Relaxed surfaces of C13N5H13S7O (P-1)

Miller indices refer to the conventional cell with roughly a = 4.6 Å, b = 5.6 Å, c = 40.6 Å, alpha = 76.5°, beta = 104.1°, gamma = 106.2°. A slab's termination, or an adsorbate's site, needn't be the most stable one. Unless it was free, the lattice is the bulk crystal's, which may come from another functional.

A (001) slab (26 C, 26 H, 10 N, 2 O and 14 S atoms), relaxed in r2SCAN+D4 with the first 60 atoms held:
78
Lattice="4.6778 0 0 -1.5153 5.3791 0 0 0 50.1572" pbc="T T F"
N -1.336 4.937 11.011
S 2.254 2.617 11.171
N 2.519 5.016 12.078
C 1.882 3.877 12.287
H 1.597 0.497 13.397
S 0.767 3.589 13.577
C 0.527 5.277 14.19
H 3.005 0.3 14.507
S -0.578 5.096 15.62
H 1.149 2.103 15.968
C 1.377 1.216 16.557
H 2.437 1.213 16.816
S 0.384 1.25 18.059
H 1.16 4.649 18.103
H -0.171 3.935 19
C 0.614 4.687 19.045
C 1.58 0.694 19.305
H 2.375 1.436 19.374
H 1.015 0.714 20.238
S 1.83 4.189 20.3
H -0.037 2.906 21.082
C 0.773 3.464 21.555
H 1.393 2.794 22.152
S 0.077 4.738 22.646
H 3.998 1.638 23.007
C 3.567 2.353 23.687
C -0.902 3.727 23.679
N 3.071 4.32 24.713
C 2.68 2.13 24.771
H 2.98 5.314 24.846
H 2.079 0.155 25.311
N 1.989 1.15 25.444
C 2.38 3.339 25.386
C 1.284 1.742 26.478
C 1.493 3.117 26.47
H 1.062 3.832 27.15
S 0.304 0.732 27.511
H 3.666 2.676 28.005
C -0.391 2.005 28.602
H 0.419 2.564 29.075
S 3.23 1.28 29.857
H -0.633 4.756 29.919
H 2.684 4.034 30.783
C -1.198 4.775 30.852
C 4.445 0.782 31.112
H 0.553 1.534 31.157
H 3.899 0.821 32.054
S -0.002 4.22 32.099
H 2.623 4.257 33.341
C -0.996 4.254 33.601
H -0.767 3.367 34.19
S 0.96 0.373 34.538
H 2.054 5.169 35.65
C 4.532 0.193 35.967
S -0.386 1.881 36.58
H -1.215 4.973 36.76
C 3.177 1.592 37.87
N 2.54 0.454 38.079
S 2.806 2.852 38.986
N 1.718 0.533 39.146
H 1.874 4.069 6.745
N 0.752 2.371 6.986
O 3.952 0.672 7.143
C 1.081 3.564 7.286
C -0.301 1.71 7.614
S 0.405 4.603 8.531
N 3.822 2.196 8.793
C -0.636 3.39 9.228
C 3.322 3.767 10.434
C 1.738 1.702 39.723
C 1.017 2.08 40.929
N 1.238 3.274 41.364
S -0.024 0.866 41.627
C 0.682 3.76 42.543
C 3.979 1.906 42.872
O 1.107 4.798 43.014
N -0.371 3.098 43.172
H 3.185 1.401 43.412

A (011) slab (52 C, 52 H, 20 N, 4 O and 28 S atoms), relaxed in r2SCAN+D4 with the first 90 atoms held:
156
Lattice="4.6778 0 0 -0.9484 38.157 0 0 0 28.495" pbc="T T F"
N 2.895 16.264 11.026
C 2.618 1.389 11.177
N -0.142 18.033 11.188
H 3.2 34.158 11.382
S 1.305 13.904 11.457
H 1.769 35.227 11.496
H 0.445 2.923 11.62
H 3.692 3.993 11.734
S 0.909 24.246 11.659
N 2.356 20.117 11.928
C -0.404 36.762 11.939
N 3.996 21.886 12.09
C 3.099 15.841 12.227
H 2.014 29.042 12.179
C 0.483 37.845 12.162
C 4.502 3.519 12.292
S -0.181 11.497 12.426
C 0.177 17.747 12.391
C 2.827 1.395 12.552
C 2.375 14.638 12.607
C 3.449 20.703 12.561
C 0.934 12.787 12.716
H -0.835 36.081 12.653
H 3.558 6.074 12.766
H 0.995 18.274 12.872
H 0.787 32.447 12.85
S 0.881 4.774 13.018
S 2.779 31.132 13.035
N 2.122 0.36 13.144
C 1.785 29.63 13.067
H 0.726 29.889 13.07
S 4.12 16.559 13.445
C 4.344 6.028 13.518
H 0.211 6.97 13.48
S 3.807 2.427 13.564
O 3.915 20.185 13.561
C 1.583 32.378 13.592
H 2.148 33.311 13.573
N 2.393 14.062 13.777
H 1.566 26.47 13.782
S 3.151 9.453 13.931
N 1.571 12.995 13.855
H 0.157 27.579 13.98
H 2.032 0.226 14.138
C 4.257 10.883 14.113
C 1.12 27.262 14.382
H 3.345 37.918 14.357
H 0.541 10.565 14.515
N 3.806 25.149 14.64
S 2.225 28.691 14.564
H 3.811 11.674 14.713
N 2.983 24.082 14.718
H 3.229 4.833 14.922
C 3.794 5.766 14.903
O 1.461 17.959 14.934
S 1.57 35.718 14.931
S 1.256 21.585 15.05
H 0.487 31.174 15.015
C 1.033 32.117 14.977
H -0.027 8.255 15.425
C 3.591 8.514 15.428
N 3.254 37.784 15.351
S 2.598 7.012 15.46
S -0.182 33.371 15.477
H -0.088 5.697 15.645
H -0.296 19.87 15.623
H 1.819 32.07 15.729
H 1.534 2.063 15.842
C -0.235 25.357 15.779
C 1.928 17.442 15.934
C 3.001 23.506 15.888
C 2.55 36.75 15.943
C 0.521 20.397 16.104
S 0.88 26.647 16.069
C 0.874 34.625 16.203
C 0.216 0.299 16.333
H 3.363 9.102 16.316
C 2.278 22.303 16.268
N 1.38 16.258 16.405
C 1.103 1.382 16.556
N 3.02 18.027 16.567
S -0.21 13.898 16.836
H 1.685 34.151 16.761
H 0.254 35.221 16.875
H 3.607 2.917 16.999
S 4.071 24.24 17.038
H 2.177 3.987 17.113
N 0.841 20.111 17.307
C 2.758 36.756 17.318
N 2.481 21.88 17.469
H 3.543 28.982 6.837
H 2.252 32.445 7.438
S -0.421 31.129 7.566
C 3.294 29.612 7.689
H 2.229 29.849 7.668
H 3.643 33.314 8.107
C 3.075 32.384 8.15
H 3.062 26.531 8.398
H 1.65 27.618 8.67
C 2.625 27.297 9.037
H 0.243 37.865 8.989
N 0.712 25.114 9.241
S 3.716 28.738 9.232
N -0.099 24.039 9.309
O 2.974 17.972 9.55
S 2.933 21.464 9.627
H 2.024 31.186 9.612
C 2.56 32.133 9.555
S 3.077 35.736 9.554
N 0.073 37.805 9.976
S 1.344 33.374 10.086
H 1.301 19.796 10.211
H 3.367 32.095 10.285
C 1.314 25.345 10.397
H 3.083 2.042 10.461
C 3.441 17.451 10.541
C -0.11 23.481 10.488
C -0.623 36.764 10.566
C 2.109 20.341 10.696
S 2.422 26.633 10.708
C 2.391 34.633 10.822
C 3.856 22.275 10.871
C 1.731 0.305 10.955
C 3.645 37.839 17.54
C 1.521 15.869 17.624
C 2.986 3.511 17.673
S 2.955 11.511 17.787
C 3.267 17.803 17.799
C 1.321 1.38 17.929
C 0.809 14.663 18.007
C 1.936 20.694 17.954
H 2.294 36.102 18.034
C 4.063 12.799 18.098
H 2.009 6.049 18.21
H 4.075 18.348 18.284
S 4.033 4.77 18.409
N 0.626 0.339 18.519
S 2.3 2.408 18.941
C 2.816 6.012 18.94
H 3.353 6.958 18.883
S 2.444 16.68 18.868
O 2.403 20.172 18.945
N 0.798 14.105 19.186
S 1.661 9.407 19.263
N -0.013 13.03 19.254
H 0.455 0.279 19.506
C 2.751 10.847 19.458
H 3.727 10.526 19.825
H 2.314 11.614 20.097
C 2.302 5.761 20.345
H 1.734 4.83 20.388
H 3.148 8.296 20.827
C 2.083 8.532 20.806
S 1.12 7.015 20.929
H 3.125 5.699 21.057
H 1.834 9.162 21.658

A (012) slab (52 C, 52 H, 20 N, 4 O and 28 S atoms), relaxed in r2SCAN+D4 with the first 82 atoms held:
156
Lattice="4.6778 0 0 2.2141 38.528 0 0 0 27.9118" pbc="T T F"
N 1.468 25.408 11.059
C 4.037 36.055 11.058
C 2.987 4.707 11.527
N 5.556 15.354 11.525
H 2.043 7.304 11.64
H 3.416 36.738 11.639
S 4.419 22.981 11.736
H 4.847 35.663 11.676
N 4.733 14.308 11.752
C 4.594 0.896 11.934
C 2.927 26.819 11.931
C 5.921 38.32 11.863
S 4.042 28.136 12.039
C 1.312 2.64 12.082
S 4.044 6.051 12.071
O 4.624 19.374 12.127
H 3.374 8.29 12.222
S 1.636 10.812 12.321
C 2.742 12.253 12.302
C 1.486 25.001 12.298
C 2.828 7.362 12.391
H 2.867 21.364 12.543
H 3.704 11.994 12.745
H 5.49 37.745 12.666
N 0.607 1.699 12.812
H 2.296 13.121 12.786
C 5.44 23.862 12.842
S 2.291 3.803 12.94
C 3.684 21.953 12.946
C 5.09 19.002 13.19
H 3.661 30.709 13.179
S 2.556 25.888 13.334
H 2.434 34.175 13.369
N 1.505 19.67 13.735
S 4.426 32.898 13.735
H 0.517 1.704 13.815
C 2.278 7.297 13.799
N 4.543 17.896 13.821
H 1.713 6.376 13.948
C 2.076 10.091 13.935
H 2.373 31.673 13.943
H 3.136 9.834 13.968
C 3.433 31.415 13.976
H 3.795 35.131 13.964
H 2.778 1.275 14.097
N 5.644 23.611 14.09
C 3.23 34.21 14.113
S 1.082 8.608 14.177
N 4.003 21.837 14.177
H 3.074 7.332 14.543
S 2.952 15.619 14.578
H 1.848 10.797 14.732
C 5.096 22.505 14.722
C 1.824 19.554 14.966
S 3.217 37.704 14.972
N 2.687 1.28 15.1
C 4.746 17.644 15.07
H 3.213 28.386 15.126
H 4.696 3.762 15.246
H 1.805 29.512 15.167
H 2.642 20.143 15.368
C 2.68 34.144 15.521
C 4.022 16.506 15.614
C 2.767 29.254 15.61
S 3.872 30.695 15.59
H 2.134 33.216 15.689
C 1.983 0.339 15.83
O 5.563 22.132 15.785
S 6.143 35.456 15.84
S 1.466 13.371 15.873
C 3.378 2.083 15.978
C 4.265 3.187 16.048
C 2.581 14.688 15.98
H 0.661 5.843 16.236
S 1.09 18.525 16.176
N 5.453 27.198 16.16
H 2.092 4.768 16.273
H 3.466 34.203 16.272
N 4.63 26.153 16.386
C 2.521 36.799 16.385
C 1.472 5.452 16.854
N 4.041 16.099 16.853
O 1.708 18.44 6.732
C 2.192 18.023 7.749
H 5.145 29.912 7.864
H 3.875 33.429 8.001
N 3.34 18.614 8.304
S 5.875 32.134 8.295
N 1.635 16.909 8.399
H 5.272 34.375 8.539
C 4.904 30.654 8.624
H 3.84 30.892 8.577
C 4.701 33.461 8.711
H 4.356 0.469 8.788
S 4.589 14.753 9.223
C 3.563 18.587 9.551
S 4.722 36.971 9.647
C 1.704 16.773 9.675
N 4.186 0.548 9.774
H 4.68 27.689 9.77
H 1.569 2.983 9.921
H 3.267 28.805 9.876
H 4.417 19.103 9.977
C 4.194 33.404 10.14
C 0.931 15.69 10.264
C 4.243 28.543 10.286
S 5.333 29.997 10.27
H 3.655 32.476 10.328
S 3.02 12.583 10.545
S 2.984 34.71 10.506
C 5.703 38.129 10.504
C 4.143 13.89 10.648
C 0.217 1.335 10.652
C 1.105 2.436 10.722
S 2.632 17.747 10.798
N 2.287 26.45 10.832
H 2.179 5.095 10.906
H 5.005 33.462 10.864
H 3.613 4.022 10.954
H 0.503 8.045 17.047
H 3.33 36.411 17.006
H 6.573 37.485 16.957
N 3.221 15.056 17.08
S 2.877 23.76 17.114
C 2.19 0.543 17.19
C 3.077 1.643 17.26
C 6.043 27.616 17.264
C 4.483 3.378 17.407
S 2.524 6.797 17.406
S 2.488 28.923 17.367
H 1.853 9.031 17.584
S 4.853 11.51 17.642
C 1.266 12.964 17.625
C 4.578 25.816 17.648
C 1.314 8.102 17.772
H 5.769 22.403 17.935
H 2.241 12.701 18.036
H 3.939 38.523 17.991
N 3.787 2.431 18.138
H 0.828 13.817 18.142
C 3.805 24.734 18.236
S 0.786 4.536 18.265
C 1.946 22.92 18.361
S 5.598 26.754 18.689
H 3.616 2.509 19.124
C 0.807 8.046 19.2
H 1.668 10.615 19.335
C 5.282 10.853 19.288
H 4.915 7.132 19.373
N 3.873 24.598 19.512
S 4.312 9.372 19.616
N 2.168 22.892 19.608
H 1.633 8.077 19.911
H 5.041 11.594 20.048
C 3.316 23.484 20.163
O 3.801 23.066 21.18
